Relaxed structures from a DFT study of CF2 adsorbed on Rh(211)

They can include metastable forms and reference structures, such as a clean host or a free molecule. Learned potentials proposed many of the starting structures, and made any amorphous part.

A slab (CF2Rh72), relaxed in rev-vdW-DF2 with the first 36 atoms held:
75
Lattice="10.4379 0 0 -2.0876 10.227 0 0 0 25" pbc="T T F"
Rh 9.394 0.852 6
Rh 7.307 2.557 6
Rh 5.219 4.261 6
Rh 3.131 5.966 6
Rh 1.044 7.67 6
Rh -1.044 9.375 6
Rh 3.479 0 6.778
Rh 1.392 1.704 6.778
Rh -0.696 3.409 6.778
Rh 7.654 5.114 6.778
Rh 5.567 6.818 6.778
Rh 3.479 8.523 6.778
Rh 5.915 0.852 7.556
Rh 3.827 2.557 7.556
Rh 1.74 4.261 7.556
Rh -0.348 5.966 7.556
Rh 8.002 7.67 7.556
Rh 5.915 9.375 7.556
Rh 0 0 8.334
Rh 8.35 1.704 8.334
Rh 6.263 3.409 8.334
Rh 4.175 5.114 8.334
Rh 2.088 6.818 8.334
Rh 0 8.523 8.334
Rh 2.436 0.852 9.112
Rh 0.348 2.557 9.112
Rh 8.698 4.261 9.112
Rh 6.611 5.966 9.112
Rh 4.523 7.67 9.112
Rh 2.436 9.375 9.112
Rh 6.959 0 9.89
Rh 4.871 1.704 9.89
Rh 2.783 3.409 9.89
Rh 0.696 5.114 9.89
Rh -1.392 6.818 9.89
Rh 6.959 8.523 9.89
Rh 9.384 0.839 10.655
Rh 7.296 2.543 10.656
Rh 5.208 4.248 10.655
Rh 3.118 5.951 10.655
Rh 1.032 7.656 10.658
Rh -1.056 9.359 10.655
Rh 1.375 1.678 11.398
Rh 9.724 3.383 11.396
Rh 7.633 5.091 11.396
Rh 5.544 6.796 11.398
Rh 3.463 8.499 11.398
Rh 1.372 10.206 11.398
Rh 5.917 0.855 12.18
Rh 3.829 2.561 12.175
Rh 1.74 4.254 12.181
Rh -0.351 5.961 12.176
Rh 7.995 7.669 12.181
Rh 5.919 9.377 12.175
Rh 8.35 1.698 13.03
Rh 6.257 3.408 13.03
Rh 4.171 5.106 13.036
Rh 2.085 6.816 13.042
Rh -0.002 8.52 13.042
Rh 8.343 10.222 13.035
Rh 2.424 0.84 13.697
Rh 0.343 2.544 13.694
Rh 8.692 4.253 13.691
Rh 6.599 5.958 13.694
Rh 4.513 7.656 13.697
Rh 2.411 9.345 13.687
Rh 2.754 3.362 14.417
Rh 0.66 5.069 14.412
Rh 9.01 6.774 14.412
Rh 6.919 8.484 14.417
Rh 4.856 1.646 14.483
Rh 4.817 10.2 14.483
C 6.198 1.199 15.935
F 6.999 2.18 16.406
F 5.691 0.578 17.031

A slab (CF2Rh72), relaxed in rev-vdW-DF2 with the first 36 atoms held:
75
Lattice="10.4379 0 0 -2.0876 10.227 0 0 0 25" pbc="T T F"
Rh 9.394 0.852 6
Rh 7.307 2.557 6
Rh 5.219 4.261 6
Rh 3.131 5.966 6
Rh 1.044 7.67 6
Rh -1.044 9.375 6
Rh 3.479 0 6.778
Rh 1.392 1.704 6.778
Rh -0.696 3.409 6.778
Rh 7.654 5.114 6.778
Rh 5.567 6.818 6.778
Rh 3.479 8.523 6.778
Rh 5.915 0.852 7.556
Rh 3.827 2.557 7.556
Rh 1.74 4.261 7.556
Rh -0.348 5.966 7.556
Rh 8.002 7.67 7.556
Rh 5.915 9.375 7.556
Rh 0 0 8.334
Rh 8.35 1.704 8.334
Rh 6.263 3.409 8.334
Rh 4.175 5.114 8.334
Rh 2.088 6.818 8.334
Rh 0 8.523 8.334
Rh 2.436 0.852 9.112
Rh 0.348 2.557 9.112
Rh 8.698 4.261 9.112
Rh 6.611 5.966 9.112
Rh 4.523 7.67 9.112
Rh 2.436 9.375 9.112
Rh 6.959 0 9.89
Rh 4.871 1.704 9.89
Rh 2.783 3.409 9.89
Rh 0.696 5.114 9.89
Rh -1.392 6.818 9.89
Rh 6.959 8.523 9.89
Rh 5.21 4.25 10.647
Rh -1.053 9.364 10.647
Rh 9.379 0.837 10.656
Rh 7.295 2.539 10.656
Rh 3.113 5.953 10.66
Rh 1.035 7.65 10.66
Rh 1.373 1.685 11.393
Rh 9.721 3.383 11.405
Rh 7.639 5.091 11.393
Rh 5.545 6.796 11.39
Rh 3.445 8.48 11.415
Rh 1.374 10.201 11.39
Rh 5.913 0.846 12.176
Rh 3.828 2.559 12.171
Rh 1.741 4.259 12.178
Rh -0.35 5.967 12.178
Rh 8.004 7.672 12.171
Rh 5.909 9.372 12.176
Rh 8.352 1.707 13.033
Rh 6.247 3.41 13.03
Rh 4.185 5.118 13.016
Rh 0.002 8.533 13.016
Rh -2.084 10.212 13.03
Rh 2.104 6.839 13.248
Rh 2.424 0.852 13.69
Rh 0.338 2.519 13.7
Rh 8.664 4.244 13.7
Rh 6.612 5.955 13.69
Rh 4.554 7.676 13.702
Rh 2.435 9.407 13.702
Rh 4.841 1.677 14.413
Rh 2.757 3.348 14.413
Rh 0.64 5.045 14.426
Rh 8.992 6.78 14.413
Rh 6.937 8.487 14.413
Rh 4.851 10.202 14.419
C 1.816 6.487 15.225
F 2.871 6.082 15.99
F 1.204 7.441 15.988

A slab (CF2Rh72), relaxed in rev-vdW-DF2 with the first 36 atoms held:
75
Lattice="10.4379 0 0 -2.0876 10.227 0 0 0 25" pbc="T T F"
Rh 9.394 0.852 6
Rh 7.307 2.557 6
Rh 5.219 4.261 6
Rh 3.131 5.966 6
Rh 1.044 7.67 6
Rh -1.044 9.375 6
Rh 3.479 0 6.778
Rh 1.392 1.704 6.778
Rh -0.696 3.409 6.778
Rh 7.654 5.114 6.778
Rh 5.567 6.818 6.778
Rh 3.479 8.523 6.778
Rh 5.915 0.852 7.556
Rh 3.827 2.557 7.556
Rh 1.74 4.261 7.556
Rh -0.348 5.966 7.556
Rh 8.002 7.67 7.556
Rh 5.915 9.375 7.556
Rh 0 0 8.334
Rh 8.35 1.704 8.334
Rh 6.263 3.409 8.334
Rh 4.175 5.114 8.334
Rh 2.088 6.818 8.334
Rh 0 8.523 8.334
Rh 2.436 0.852 9.112
Rh 0.348 2.557 9.112
Rh 8.698 4.261 9.112
Rh 6.611 5.966 9.112
Rh 4.523 7.67 9.112
Rh 2.436 9.375 9.112
Rh 6.959 0 9.89
Rh 4.871 1.704 9.89
Rh 2.783 3.409 9.89
Rh 0.696 5.114 9.89
Rh -1.392 6.818 9.89
Rh 6.959 8.523 9.89
Rh 9.382 0.837 10.655
Rh 7.295 2.544 10.657
Rh 5.208 4.247 10.657
Rh 3.119 5.951 10.654
Rh 1.032 7.655 10.661
Rh -1.057 9.361 10.661
Rh 1.371 1.684 11.396
Rh 9.719 3.389 11.399
Rh 7.637 5.092 11.402
Rh 5.552 6.792 11.399
Rh 3.463 8.498 11.396
Rh 1.373 10.205 11.395
Rh 5.913 0.851 12.177
Rh 3.827 2.554 12.177
Rh 1.728 4.269 12.187
Rh -0.357 5.971 12.19
Rh 8.011 7.661 12.192
Rh 5.924 9.365 12.186
Rh 8.349 1.7 13.038
Rh 6.263 3.409 13.045
Rh 4.171 5.112 13.038
Rh 2.086 6.821 13.037
Rh 0.001 8.523 13.036
Rh -2.085 10.226 13.037
Rh 2.431 0.845 13.693
Rh 0.34 2.545 13.694
Rh 8.692 4.241 13.698
Rh 6.591 5.955 13.699
Rh 4.513 7.66 13.694
Rh 2.429 9.369 13.693
Rh 4.836 1.661 14.418
Rh 2.749 3.363 14.411
Rh 0.673 5.062 14.421
Rh 6.912 8.489 14.421
Rh 4.833 10.185 14.411
Rh 9.018 6.786 14.507
C -1.282 6.901 16.364
F -0.552 7.779 17.04
F 8.55 6.138 17.265
